Relaxed point defects in BaAs2S4 (P21/c)

Each is one defect in a periodic cell, named by the atoms that it adds and removes. Nearby atoms may have rearranged, and its site needn't be the most stable one. Unless it was free, the lattice is the bulk crystal's, which may come from another functional.

One interstitial S atom (As32Ba16S65, charge -1, atomic moments summing to 0.7 μB), relaxed in r2SCAN+rVV10:
113
Lattice="8.8167 -8.1184 0.0001 8.8167 8.1184 0.0001 -4.1133 0 19.4189" pbc="T T T"
As 5.742 -2.881 0.169
As 8.539 2.681 0.375
As 8.493 -5.783 0.517
As 5.677 5.24 0.486
S 7.433 -1.447 0.772
S 3.997 -1.598 1.07
S 12.662 -1.605 1.254
S 9.71 -4.055 1.462
S 9.843 4.051 1.482
S 5.86 -4.564 1.63
S 7.353 6.292 1.613
S 5.706 3.4 1.722
As 5.116 -0.107 2.385
As 1.343 -0.323 2.54
As 13.845 -0.112 2.494
As 10.041 -0.231 2.602
S 8.583 -6.896 2.85
S 8.386 1.176 2.915
S 3.172 1.036 3
S 11.913 1.096 3.061
Ba 3.434 -3.811 3.58
Ba 12.215 -3.797 3.664
Ba 7.756 -3.637 3.914
Ba 7.809 4.257 3.961
S 5.488 -1.303 4.255
S 14.241 -1.296 4.37
S 1.239 -1.513 4.467
S 10.049 -1.489 4.513
S 5.554 -5.543 5.356
S 5.506 2.536 5.415
S 10.081 -5.36 5.58
S 10.135 2.755 5.631
Ba 7.838 -7.754 5.798
Ba 7.85 0.367 5.866
Ba 3.35 0.23 6.232
Ba 12.164 0.27 6.265
S 3.633 -3.018 6.837
S 12.418 -3.031 6.843
S 7.084 -2.862 6.929
S 7.061 5.228 6.925
As 5.5 -4.363 7.286
As 5.459 3.742 7.322
As 10.478 -4.168 7.447
As 10.502 3.993 7.465
S 0.89 -0.461 8.152
S 9.725 -0.424 8.227
S 5.938 -0.006 8.308
S 14.802 -0.039 8.281
S 2.79 2.448 8.743
S 11.603 2.505 8.806
S 8.181 -5.453 9.057
S 8.156 2.694 9.1
As 7.106 -1.658 9.303
As 7.155 6.402 9.252
As 1.037 1.196 9.643
As 12.474 -1.32 9.734
As 9.851 1.247 9.692
As 3.646 -1.263 9.811
As 6.396 -6.523 10.139
As 6.352 1.661 10.193
S 5.327 -2.728 10.389
S 5.358 5.37 10.358
S 10.736 -2.576 10.665
S 1.902 -2.515 10.72
S -1.226 -0.048 11.123
S 7.505 -0.02 11.165
S 12.604 0.361 11.186
S 3.786 0.398 11.297
As 3.009 -4.023 12.041
As 3.028 4.063 12.017
As 8.027 -3.827 12.162
As 8.012 4.338 12.158
S 6.442 -5.322 12.525
S 6.422 2.837 12.539
S 1.078 2.949 12.632
S 9.863 2.993 12.631
Ba 10.132 -0.287 13.092
Ba 1.341 -0.307 13.257
Ba 5.665 7.661 13.51
Ba 5.651 -0.43 13.648
S 3.415 -2.808 13.889
S 3.402 5.289 13.859
S 7.969 -2.632 14.082
S 7.965 5.498 14.096
S 12.298 1.552 14.631
S 3.454 1.459 15.043
S 7.99 1.291 15.131
S -0.779 1.229 15.228
Ba 5.776 -4.511 15.528
Ba 5.735 3.661 15.622
Ba 10.109 3.757 15.843
Ba 1.271 3.74 15.892
S 10.312 -1.089 16.191
S 1.566 -1.124 16.48
S 5.052 6.959 16.48
S 5.03 -1.268 16.584
As 12.156 0.245 16.625
As 8.42 0.091 16.972
As 3.439 0.21 16.952
As -0.365 0.024 17.087
S 7.71 4.667 17.767
S 7.708 -3.674 17.88
S 3.906 -4.123 18.029
S 3.783 4.342 18.108
S 9.52 1.604 18.259
S 0.759 1.503 18.41
S 6.064 1.592 18.469
S 6.136 -6.799 18.783
S 11.946 -0.22 18.996
As 4.732 6.285 18.99
As 5.096 -2.505 19.069
As 7.777 2.957 19.166
As -0.978 2.768 19.353

One interstitial Ba atom (As32Ba17S64, charge +2), loosely relaxed in r2SCAN+rVV10:
113
Lattice="8.8167 -8.1184 0.0001 8.8167 8.1184 0.0001 -4.1133 0 19.4189" pbc="T T T"
As 5.927 5.305 0.05
As 5.484 -3.128 0.325
As 8.291 2.644 0.408
As 8.425 -6.072 0.644
S 7.502 6.816 0.661
S 7.188 -1.644 0.784
S 3.836 -1.731 1.2
S 6.192 3.523 1.438
S 9.697 4.081 1.373
S 9.492 -4.232 1.459
S 13.105 -1.873 1.48
S 5.775 -4.736 1.809
As 5.061 -0.21 2.418
As 1.371 -0.359 2.595
As 13.989 -0.087 2.598
As 9.994 -0.293 2.67
S 11.937 1.031 2.835
S 8.572 -6.949 2.909
S 8.401 1.192 2.884
S 3.177 1.024 3.044
Ba 3.405 -3.848 3.716
Ba 12.255 -3.891 3.787
Ba 7.702 -3.659 4.024
Ba 7.843 4.449 3.992
S 5.483 -1.302 4.314
S 1.255 -1.462 4.541
S 10.059 -1.505 4.53
S 14.366 -1.224 4.462
S 5.537 -5.558 5.428
S 5.577 2.59 5.373
S 10.102 -5.321 5.619
S 10.11 2.774 5.611
Ba 7.875 0.437 5.911
Ba 7.899 -7.642 5.977
Ba 3.39 0.271 6.321
Ba 12.174 0.297 6.314
S 3.627 -3.009 6.876
S 12.441 -2.99 6.881
S 7.103 5.276 6.944
S 7.082 -2.862 6.963
As 5.512 3.792 7.311
As 5.49 -4.345 7.351
As 10.494 -4.122 7.502
As 10.494 3.99 7.485
S 0.948 -0.454 8.235
S 9.741 -0.473 8.2
S 5.978 -0.037 8.293
S 14.791 -0.011 8.327
S 2.806 2.497 8.787
S 11.611 2.487 8.783
S 8.191 -5.441 9.042
S 8.182 2.662 9.005
As 7.159 -1.671 9.313
As 7.156 6.457 9.333
As 1.054 1.241 9.686
As 9.849 1.22 9.652
As 12.498 -1.258 9.767
As 3.687 -1.249 9.753
As 6.38 -6.475 10.145
As 6.363 1.644 10.116
S 5.359 -2.701 10.404
S 5.35 5.406 10.389
S 1.932 -2.496 10.63
S 10.743 -2.532 10.644
S 7.548 0.004 11.123
S -1.259 -0.002 11.151
S 3.793 0.444 11.211
S 12.648 0.432 11.223
As 3.057 -3.999 11.915
As 3.024 4.098 11.988
As 8.067 4.338 12.026
As 8.02 -3.789 12.183
S 6.455 2.864 12.41
S 9.935 2.994 12.496
S 6.448 -5.298 12.551
S 1.074 2.984 12.602
Ba 10.194 -0.318 13.043
Ba 1.353 -0.281 13.161
Ba 5.636 -0.46 13.52
Ba 5.673 7.695 13.567
S 3.424 -2.802 13.796
S 3.383 5.325 13.844
S 7.987 5.538 13.945
S 7.982 -2.593 14.12
S 8.103 1.421 14.791
S 12.286 1.449 14.952
S 3.448 1.457 14.953
S -0.792 1.256 15.229
Ba 5.72 3.697 15.348
Ba 5.698 -4.434 15.506
Ba 10.092 3.857 15.668
Ba 1.25 3.73 15.792
S 10.386 -1.054 16.316
S 5.013 -1.28 16.495
S 1.577 -1.092 16.465
As 8.53 0.291 16.598
S 5 6.898 16.592
As 3.442 0.249 16.862
As 12.19 0.302 16.878
As -0.371 0.021 17.048
S 7.637 4.805 17.541
S 7.654 -3.771 17.886
S 3.616 -4.413 17.979
S 6.079 1.823 18.044
S 3.852 4.201 18.001
S 9.529 1.667 18.111
S 0.739 1.482 18.443
As 7.73 3.053 18.907
As 5.197 5.853 18.852
Ba 6.961 -0.847 18.986
S -2.653 1.196 18.954
As 4.64 -2.878 19.107
As -0.954 2.714 19.412

One interstitial Ba atom (As32Ba17S64, charge +1, atomic moments summing to 0.5 μB), loosely relaxed in r2SCAN+rVV10:
113
Lattice="8.8167 -8.1184 0.0001 8.8167 8.1184 0.0001 -4.1133 0 19.4189" pbc="T T T"
As 5.887 5.236 0.061
As 5.53 -3.105 0.321
As 8.307 2.642 0.439
As 8.376 -6.203 0.478
S 7.418 6.844 0.558
S 7.229 -1.678 0.903
S 3.847 -1.718 1.164
S 9.699 4.098 1.397
S 9.614 -4.201 1.491
S 13.105 -1.874 1.467
S 6.214 3.493 1.497
S 5.743 -4.752 1.775
As 5.05 -0.206 2.398
As 1.326 -0.373 2.594
As 14.011 -0.083 2.591
As 10.005 -0.321 2.686
S 8.535 -6.99 2.89
S 11.968 1.015 2.872
S 8.418 1.174 2.9
S 3.155 1.012 3.017
Ba 12.218 -3.907 3.733
Ba 3.402 -3.846 3.665
Ba 7.704 -3.667 3.928
Ba 7.85 4.437 4.014
S 5.463 -1.317 4.293
S 14.379 -1.243 4.447
S 1.26 -1.487 4.556
S 10.064 -1.508 4.563
S 5.536 -5.548 5.408
S 5.572 2.586 5.37
S 10.095 -5.327 5.602
S 10.113 2.759 5.605
Ba 7.895 -7.649 5.94
Ba 7.849 0.405 5.881
Ba 3.38 0.262 6.286
Ba 12.188 0.291 6.29
S 12.441 -3 6.849
S 3.625 -3.009 6.858
S 7.082 -2.864 6.932
S 7.09 5.267 6.961
As 5.489 -4.348 7.33
As 5.496 3.778 7.309
As 10.491 -4.12 7.472
As 10.503 3.981 7.47
S 9.737 -0.457 8.184
S 0.935 -0.437 8.227
S 5.972 -0.024 8.28
S 14.792 -0.003 8.323
S 2.801 2.503 8.77
S 11.616 2.484 8.778
S 8.192 2.67 9.019
S 8.186 -5.426 9.053
As 7.154 -1.667 9.28
As 7.155 6.461 9.32
As 3.682 -1.239 9.75
As 9.854 1.219 9.653
As 1.051 1.251 9.682
As 12.498 -1.253 9.769
As 6.375 1.65 10.127
As 6.38 -6.467 10.156
S 5.353 -2.697 10.382
S 5.346 5.409 10.383
S 1.928 -2.487 10.637
S 10.739 -2.524 10.651
S 7.55 -0.002 11.123
S -1.257 0.004 11.156
S 3.795 0.443 11.22
S 12.655 0.424 11.239
As 3.058 -3.985 11.927
As 3.019 4.107 11.996
As 8.077 4.347 12.042
As 8.012 -3.781 12.177
S 6.46 2.873 12.42
S 9.94 3.004 12.518
S 6.441 -5.292 12.552
S 1.07 2.995 12.612
Ba 10.198 -0.303 13.058
Ba 1.35 -0.271 13.19
Ba 5.642 -0.429 13.548
Ba 5.689 7.712 13.591
S 3.423 -2.783 13.802
S 3.392 5.333 13.851
S 7.995 5.537 13.965
S 7.973 -2.584 14.103
S 8.118 1.429 14.809
S 3.441 1.477 14.962
S 12.285 1.456 14.963
S -0.791 1.253 15.245
Ba 5.735 3.686 15.391
Ba 5.69 -4.43 15.518
Ba 1.305 -4.26 15.721
Ba 1.24 3.736 15.817
S 10.351 -1.064 16.297
S 5.017 -1.283 16.49
S 1.591 -1.087 16.48
As 8.509 0.27 16.612
S 4.975 6.904 16.603
As 3.461 0.247 16.87
As 12.156 0.312 16.896
As -0.341 0.051 17.088
S 7.677 4.799 17.536
S 7.629 -3.729 17.842
S 3.672 -4.448 18.04
S 6.079 1.842 18.023
S 3.844 4.185 18.018
S 9.539 1.635 18.125
S 0.753 1.555 18.433
S -2.654 1.186 18.939
As 7.74 3.049 18.899
As 5.134 5.901 18.852
Ba 6.931 -0.837 19.02
As 4.726 -2.917 19.239
As -0.972 2.794 19.409

One interstitial As atom (As33Ba16S64, charge +5), relaxed in r2SCAN+rVV10:
113
Lattice="8.8167 -8.1184 0.0001 8.8167 8.1184 0.0001 -4.1133 0 19.4189" pbc="T T T"
As 14.457 -2.832 0.075
As 8.266 -5.551 0.331
As 8.531 2.454 0.311
S 7.368 -1.171 0.592
S 7.342 6.72 0.665
S 3.925 -1.46 0.916
S 12.696 -1.556 0.982
As 4.741 0.574 1.232
S 9.638 -4.006 1.308
S 5.861 -4.306 1.527
S 9.684 3.978 1.478
S 5.81 3.632 1.56
As 1.171 -0.193 2.298
As 13.774 -0.042 2.307
As 10.034 -0.419 2.649
S 3.03 1.252 2.569
S 8.347 -6.897 2.715
S 11.786 1.053 2.974
S 8.45 1.262 3.234
Ba 3.411 -3.743 3.502
Ba 12.267 -3.743 3.507
As 6.353 0.478 3.461
Ba 7.754 4.644 3.796
Ba 7.924 -3.855 3.854
S 14.251 -1.226 4.156
S 1.359 -1.317 4.267
S 10.035 -1.502 4.584
S 5.727 2.14 4.77
S 6.059 -1.565 4.967
S 5.491 -5.47 5.305
S 10.224 -5.407 5.493
S 10.228 2.942 5.595
Ba 7.848 -7.691 5.713
Ba 12.245 0.283 6.233
Ba 3.41 0.297 6.273
Ba 8.123 0.833 6.453
S 6.97 -2.585 6.579
S 12.513 -3.074 6.766
S 3.662 -2.896 6.836
S 7.118 5.201 6.855
As 5.466 -4.259 7.181
As 10.535 -4.197 7.37
As 10.569 4.067 7.501
As 5.492 4.081 7.87
S 0.791 -0.436 8.169
S 14.85 -0.032 8.222
S 9.987 -0.448 8.43
S 5.888 0.021 8.39
S 2.772 2.413 8.715
S 11.753 2.578 8.778
S 8.133 -5.399 9.073
As 7.505 6.599 9.07
S 8.296 2.701 9.173
As 7.052 -1.555 9.478
As 12.432 -1.428 9.674
As 0.97 1.297 9.694
As 10.07 1.316 9.801
As 3.636 -1.18 9.92
S 5.426 5.081 9.973
As 6.322 -6.551 10.15
As 6.42 1.733 10.295
S 5.312 -2.641 10.526
S 10.746 -2.654 10.694
S 1.913 -2.482 10.797
S -1.257 -0.099 11.081
S 7.595 -0.025 11.172
S 12.717 0.162 11.192
S 3.811 0.512 11.352
As 3.059 3.991 12.032
As 3.056 -3.987 12.1
As 8.024 -3.884 12.166
As 8.144 4.301 12.205
S 6.459 -5.433 12.519
S 6.557 2.755 12.544
S 1.079 2.911 12.626
S 9.961 2.941 12.692
Ba 10.209 -0.406 13.258
Ba 1.346 -0.328 13.287
Ba 5.669 -0.506 13.628
Ba 5.72 7.629 13.67
S 3.473 5.225 13.871
S 3.414 -2.821 13.98
S 7.961 -2.696 14.089
S 7.99 5.454 14.14
S 12.29 1.334 15.045
S 3.425 1.444 15.021
S 8.059 1.179 15.207
S -0.771 1.208 15.336
Ba 5.741 -4.586 15.507
Ba 5.814 3.524 15.551
Ba 1.283 3.784 15.825
Ba 10.089 3.696 15.88
S 10.349 -1.151 16.507
S 1.515 -1.115 16.53
S 4.925 -1.124 16.641
S 4.949 6.772 16.695
As 12.163 0.204 16.991
As 3.275 0.35 16.971
As -0.477 -0.09 17.125
As 8.427 0.034 17.098
S 7.543 -3.452 17.763
S 7.679 4.489 17.873
S 3.827 -3.897 17.958
S 3.899 4.001 18.049
S 9.582 1.531 18.398
S 0.508 1.538 18.47
S 5.952 -6.588 18.619
S 6.154 1.369 18.667
As 5.052 -2.168 18.792
As 5.06 5.754 18.959
As 7.432 -4.992 19.336
As 7.848 2.799 19.311
As 1.637 -2.698 19.402

One interstitial As atom (As33Ba16S64, charge +3), loosely relaxed in r2SCAN+rVV10:
113
Lattice="8.8167 -8.1184 0.0001 8.8167 8.1184 0.0001 -4.1133 0 19.4189" pbc="T T T"
As 14.621 -2.76 0.032
As 5.545 -2.829 0.159
As 8.412 -5.935 0.491
As 8.006 2.539 0.689
S 7.455 6.751 0.705
S 7.297 -1.493 0.933
S 12.864 -1.669 1.11
S 3.85 -1.547 1.081
S 9.569 3.986 1.428
S 5.624 -4.581 1.534
S 9.524 -4.185 1.466
S 6.04 3.583 1.531
As 5.012 -0.052 2.382
As 13.882 -0.048 2.402
As 1.309 -0.268 2.518
As 10.004 -0.181 2.456
S 8.496 -6.879 2.799
S 11.908 1.101 2.907
S 8.366 1.301 2.902
S 3.103 1.138 2.976
Ba 3.352 -3.725 3.66
Ba 12.204 -3.748 3.668
Ba 7.6 -3.583 3.917
Ba 7.78 4.544 4.034
S 14.289 -1.218 4.246
S 9.967 -1.403 4.329
S 5.413 -1.202 4.251
S 1.202 -1.367 4.467
S 5.48 -5.485 5.339
S 5.518 2.655 5.319
S 10.044 -5.236 5.529
S 10.085 2.845 5.581
Ba 7.833 -7.588 5.909
Ba 7.825 0.486 5.909
Ba 12.145 0.329 6.229
Ba 3.331 0.362 6.258
S 3.599 -2.922 6.83
S 12.391 -2.927 6.809
S 7.046 -2.773 6.887
S 7.034 5.349 6.921
As 5.461 -4.268 7.268
As 5.444 3.851 7.257
As 10.445 -4.065 7.424
As 10.492 4.045 7.454
S 0.912 -0.418 8.178
S 9.745 -0.416 8.18
S 5.949 0.03 8.334
S 14.767 0.005 8.328
S 11.637 2.535 8.726
S 2.768 2.551 8.705
S 8.146 -5.407 9.011
S 8.191 2.728 9.028
As 7.164 -1.627 9.3
As 7.163 6.477 9.312
As 1.031 1.282 9.623
As 9.891 1.278 9.628
As 12.506 -1.276 9.804
As 3.667 -1.239 9.813
As 6.372 -6.47 10.135
As 6.418 1.677 10.121
S 5.385 5.408 10.424
S 5.381 -2.653 10.455
S 1.94 -2.52 10.735
S 10.747 -2.537 10.706
S -1.233 0.013 11.129
S 7.628 0.023 11.096
S 12.637 0.424 11.25
S 3.763 0.478 11.236
As 3.087 -3.998 12.035
As 3.045 4.081 12.011
As 8.046 -3.822 12.205
As 8.099 4.298 12.216
S 6.469 -5.32 12.576
S 6.531 2.787 12.596
S 1.103 2.95 12.626
S 9.977 2.967 12.651
Ba 10.223 -0.348 13.125
Ba 1.366 -0.312 13.176
Ba 5.691 -0.494 13.418
Ba 5.696 7.629 13.55
S 3.469 -2.795 13.926
S 3.436 5.275 13.892
S 8.006 -2.608 14.138
S 8.046 5.509 14.149
S 3.523 1.423 14.997
S 12.323 1.403 15.018
S 8.099 1.289 15.092
S -0.733 1.196 15.253
Ba 5.791 -4.528 15.527
Ba 5.787 3.674 15.504
Ba 1.35 -4.33 15.825
Ba 1.289 3.719 15.799
S 10.433 -1.159 16.434
S 5.232 -1.223 16.511
S 1.706 -1.095 16.511
S 5.093 6.843 16.593
As 8.699 0.186 16.868
As 12.347 0.232 16.925
As 3.479 0.32 16.913
As -0.292 0.013 17.084
S 7.693 -3.66 17.841
S 7.731 4.427 17.924
S 3.78 -4.144 18.01
S 3.855 4.045 18.03
As 6.702 -0.749 18.214
S 6.079 1.446 18.284
S 0.765 1.546 18.433
S 9.659 1.505 18.377
S 6.151 -6.811 18.811
As 5.12 5.64 19.015
As 4.816 -2.655 19.266
As 7.831 2.703 19.301
As -0.977 2.798 19.339

One interstitial As atom (As33Ba16S64, charge +4, atomic moments summing to 0.7 μB), loosely relaxed in r2SCAN+rVV10:
113
Lattice="8.8167 -8.1184 0.0001 8.8167 8.1184 0.0001 -4.1133 0 19.4189" pbc="T T T"
As 5.725 -2.704 0.006
As 14.445 -2.804 0.065
As 8.313 -5.518 0.348
As 8.511 2.491 0.334
S 7.353 -1.166 0.604
S 7.331 6.763 0.643
S 3.911 -1.491 0.96
S 12.692 -1.538 0.987
As 4.75 0.535 1.243
S 9.627 -3.984 1.362
S 5.842 -4.304 1.541
S 9.683 4.002 1.49
S 5.802 3.655 1.551
As 1.171 -0.209 2.324
As 13.762 -0.041 2.336
S 3.042 1.237 2.57
As 10.001 -0.421 2.694
S 8.387 -6.889 2.751
S 11.774 1.042 2.994
S 8.44 1.245 3.252
Ba 3.423 -3.753 3.542
Ba 12.245 -3.76 3.501
As 6.237 0.563 3.482
Ba 7.745 4.592 3.833
Ba 7.856 -3.783 3.924
S 14.244 -1.251 4.164
S 1.353 -1.342 4.289
S 10.046 -1.513 4.623
S 6.008 -1.25 4.707
S 5.69 2.219 4.879
S 5.521 -5.522 5.258
S 10.213 -5.411 5.505
S 10.219 2.914 5.616
Ba 7.844 -7.703 5.705
Ba 3.431 0.267 6.259
Ba 12.256 0.283 6.255
Ba 8.095 0.734 6.41
S 12.529 -3.095 6.77
S 3.728 -2.941 6.842
S 7.121 -2.877 6.875
S 7.137 5.216 6.893
As 5.531 -4.367 7.206
As 10.533 -4.21 7.379
As 10.608 4.069 7.498
As 5.503 4.085 7.889
S 0.78 -0.446 8.184
S 14.885 -0.011 8.23
S 9.963 -0.454 8.415
S 5.91 -0.04 8.394
S 2.78 2.387 8.717
S 11.737 2.556 8.8
S 8.181 -5.392 9.127
As 7.562 6.64 9.061
S 8.268 2.679 9.16
As 7.09 -1.619 9.458
As 12.479 -1.436 9.656
As 0.996 1.296 9.736
As 10.04 1.299 9.789
As 3.657 -1.2 9.898
S 5.39 5.091 10.006
As 6.347 -6.523 10.18
As 6.425 1.692 10.296
S 5.318 -2.672 10.507
S 10.758 -2.635 10.663
S 1.92 -2.491 10.794
S -1.23 -0.072 11.105
S 7.59 -0.037 11.197
S 12.73 0.169 11.183
S 3.816 0.48 11.349
As 3.062 3.995 11.985
As 3.055 -4.002 12.089
As 8.025 -3.868 12.136
As 8.137 4.296 12.2
S 6.433 -5.389 12.504
S 6.533 2.772 12.534
S 1.078 2.911 12.583
S 9.953 2.941 12.702
Ba 10.201 -0.391 13.217
Ba 1.357 -0.339 13.275
Ba 5.673 -0.503 13.64
Ba 5.707 7.604 13.64
S 3.468 5.218 13.839
S 3.421 -2.833 13.971
S 7.967 -2.692 14.066
S 7.989 5.448 14.139
S 12.285 1.341 15.028
S 3.431 1.441 15.022
S -0.814 1.215 15.207
S 8.055 1.191 15.209
Ba 5.737 -4.576 15.507
Ba 5.807 3.52 15.563
Ba 1.273 3.781 15.786
Ba 10.091 3.709 15.892
S 1.493 -1.089 16.512
S 10.336 -1.139 16.49
S 4.914 -1.147 16.659
S 4.929 6.791 16.69
As -0.502 -0.013 17.041
As 12.137 0.223 16.976
As 3.278 0.34 16.976
As 8.413 0.043 17.1
S 7.567 -3.438 17.731
S 7.686 4.501 17.867
S 3.849 -3.898 17.984
S 3.879 4.027 18.053
S 0.498 1.632 18.305
S 9.565 1.539 18.4
S 5.957 -6.574 18.576
S 6.122 1.403 18.649
As 5.047 -2.173 18.862
As 5.03 5.8 18.935
As 7.531 -5.049 19.23
As 7.825 2.813 19.309

One interstitial As atom (As33Ba16S64, charge +2, atomic moments summing to 0.6 μB), loosely relaxed in r2SCAN+rVV10:
113
Lattice="8.8167 -8.1184 0.0001 8.8167 8.1184 0.0001 -4.1133 0 19.4189" pbc="T T T"
As 14.614 -2.718 0.019
As 5.575 -2.866 0.164
As 8.388 -5.957 0.452
As 8.034 2.581 0.647
S 7.45 6.794 0.673
S 7.34 -1.508 0.85
S 12.866 -1.653 1.128
S 3.873 -1.567 1.072
S 9.588 4.022 1.426
S 9.506 -4.234 1.469
S 6.047 3.615 1.521
S 5.677 -4.59 1.568
As 5.031 -0.064 2.361
As 13.908 -0.045 2.409
As 1.288 -0.278 2.543
As 10.031 -0.154 2.47
S 8.48 -6.911 2.849
S 11.945 1.113 2.94
S 8.379 1.307 2.895
S 3.116 1.108 2.976
Ba 12.205 -3.762 3.636
Ba 3.371 -3.738 3.633
Ba 7.62 -3.592 3.904
Ba 7.79 4.53 4.02
S 5.429 -1.219 4.233
S 9.99 -1.416 4.325
S 14.301 -1.227 4.255
S 1.225 -1.399 4.492
S 5.491 -5.486 5.349
S 5.529 2.651 5.309
S 10.06 -5.251 5.524
S 10.091 2.838 5.577
Ba 7.837 -7.599 5.901
Ba 7.822 0.466 5.875
Ba 3.347 0.346 6.246
Ba 12.153 0.324 6.225
S 3.609 -2.927 6.829
S 12.401 -2.935 6.782
S 7.059 -2.785 6.891
S 7.039 5.345 6.922
As 5.447 3.844 7.247
As 5.468 -4.274 7.275
As 10.46 -4.071 7.407
As 10.499 4.042 7.446
S 0.915 -0.409 8.176
S 9.733 -0.406 8.167
S 5.953 0.032 8.317
S 14.769 0.024 8.328
S 2.781 2.548 8.699
S 11.628 2.536 8.731
S 8.164 -5.397 9.032
S 8.185 2.733 9.037
As 7.159 -1.616 9.293
As 7.156 6.484 9.301
As 1.044 1.282 9.628
As 9.878 1.277 9.629
As 12.493 -1.261 9.795
As 3.681 -1.219 9.824
As 6.402 1.688 10.142
As 6.385 -6.46 10.151
S 5.379 -2.655 10.434
S 5.372 5.42 10.402
S 1.951 -2.493 10.747
S 10.743 -2.528 10.704
S -1.222 0.016 11.132
S 7.603 0.029 11.114
S 12.639 0.426 11.25
S 3.799 0.475 11.277
As 3.09 -3.98 12.045
As 3.044 4.082 12.004
As 8.048 -3.806 12.221
As 8.102 4.317 12.19
S 6.497 2.833 12.54
S 6.471 -5.304 12.586
S 1.101 2.964 12.645
S 9.979 2.974 12.626
Ba 10.227 -0.333 13.142
Ba 1.366 -0.3 13.21
Ba 5.717 -0.454 13.509
Ba 5.714 7.633 13.556
S 3.465 -2.787 13.945
S 3.45 5.271 13.874
S 8.048 5.507 14.126
S 8.005 -2.6 14.158
S 3.482 1.429 15.037
S 12.36 1.405 14.972
S 8.115 1.289 15.062
S -0.737 1.211 15.266
Ba 5.796 3.667 15.5
Ba 5.793 -4.522 15.556
Ba 1.287 3.745 15.84
Ba 10.138 3.726 15.816
S 10.558 -1.148 16.388
S 1.644 -1.124 16.512
S 5.143 -1.179 16.632
S 5.172 6.843 16.588
As 8.624 0.036 16.827
As 12.38 0.225 16.89
As 3.378 0.313 16.96
As -0.328 0.022 17.105
S 7.671 -3.669 17.889
S 7.736 4.448 17.895
S 3.702 -4.314 18.003
S 3.848 4.098 18.023
S 9.616 1.432 18.309
S 6.024 1.589 18.251
S 0.762 1.541 18.442
As 6.44 -0.63 18.46
S 6.162 -6.832 18.808
As 5.134 5.679 19.002
As 4.822 -2.752 19.191
As 7.851 2.682 19.234
As -0.986 2.789 19.358

S in place of one Ba atom (As32Ba15S65, charge +2), relaxed in r2SCAN+rVV10:
112
Lattice="8.8167 -8.1184 0.0001 8.8167 8.1184 0.0001 -4.1133 0 19.4189" pbc="T T T"
As 5.71 -2.767 0.104
As 8.406 -5.607 0.287
As 8.489 2.269 0.565
S 7.407 6.78 0.641
S 7.419 -1.334 0.678
S 12.864 -1.386 0.907
S 3.976 -1.486 1.035
S 9.663 -4.087 1.353
S 9.557 4.045 1.471
S 5.889 -4.431 1.568
S 5.639 3.39 1.854
As 5.224 -0.068 2.315
As 13.983 0.084 2.321
As 1.113 -0.182 2.491
As 10.195 -0.342 2.567
S 8.426 -6.816 2.8
S 3.265 1.176 2.83
S 8.59 1.201 2.808
S 11.994 1.123 2.926
S 4.37 3.159 3.365
Ba 3.421 -3.726 3.517
Ba 7.862 -3.551 3.879
Ba 7.665 4.663 3.909
S 14.345 -1.122 4.141
S 5.5 -1.215 4.205
S 1.204 -1.364 4.377
S 10.04 -1.362 4.538
S 5.409 2.643 5.031
S 5.53 -5.408 5.264
S 10.145 -5.351 5.491
S 10.052 2.909 5.509
Ba 7.793 -7.542 5.797
Ba 7.854 0.534 5.831
Ba 12.18 0.339 6.137
Ba 3.331 0.314 6.226
S 3.58 -2.914 6.755
S 12.372 -2.942 6.818
S 7.068 -2.781 6.877
S 6.989 5.322 6.915
As 5.452 -4.257 7.207
As 10.424 -4.181 7.353
As 10.475 4.055 7.397
As 5.298 4.194 7.852
S 9.724 -0.367 8.141
S 0.726 -0.462 8.185
S 14.792 0.031 8.264
S 5.936 0.051 8.274
S 2.709 2.421 8.705
S 11.608 2.541 8.683
S 8.114 -5.411 9.095
S 8.166 2.73 9.082
As 7.426 6.62 9.073
As 7.119 -1.628 9.224
As 9.876 1.285 9.626
As 12.383 -1.321 9.654
As 0.95 1.277 9.705
As 3.632 -1.233 9.821
S 5.289 5.213 10.012
As 6.296 -6.517 10.168
As 6.393 1.657 10.19
S 5.332 -2.689 10.33
S 10.67 -2.564 10.639
S 1.909 -2.525 10.738
S -1.295 -0.062 11.119
S 7.561 -0.016 11.135
S 12.669 0.236 11.224
S 3.781 0.415 11.305
As 3.036 -4.035 12.041
As 2.985 4.072 11.975
As 8 -3.851 12.161
As 8.068 4.292 12.207
S 6.404 -5.351 12.543
S 6.463 2.805 12.545
S 1.056 2.915 12.584
S 9.918 2.941 12.681
Ba 10.152 -0.353 13.153
Ba 1.352 -0.354 13.257
Ba 5.674 -0.493 13.602
Ba 5.688 7.672 13.653
S 3.396 5.285 13.832
S 3.433 -2.864 13.915
S 7.992 -2.663 14.093
S 7.971 5.476 14.143
S 3.471 1.399 14.988
S 12.201 1.332 15.097
S -0.776 1.206 15.214
S 8.091 1.16 15.26
Ba 5.788 -4.554 15.533
Ba 5.736 3.578 15.506
Ba 1.289 3.686 15.803
Ba 10.079 3.758 15.896
S 1.566 -1.113 16.49
S 5.027 -1.237 16.609
S 5.045 6.815 16.601
S 10.353 -1.184 16.813
As 3.412 0.245 16.941
As 12.336 0.217 17.042
As -0.364 0.044 17.097
As 8.38 0.084 17.188
S 7.699 -3.55 17.795
S 7.574 4.467 17.897
S 3.89 -3.992 17.969
S 3.843 3.986 17.994
S 0.735 1.59 18.364
S 9.535 1.62 18.44
S 6.1 -6.67 18.591
S 6.13 1.3 18.86
As 5.128 5.553 18.919
As 5.116 -2.381 19.004
As 10.366 -2.386 19.194
As 7.781 -5.246 19.255
As 7.798 2.831 19.409
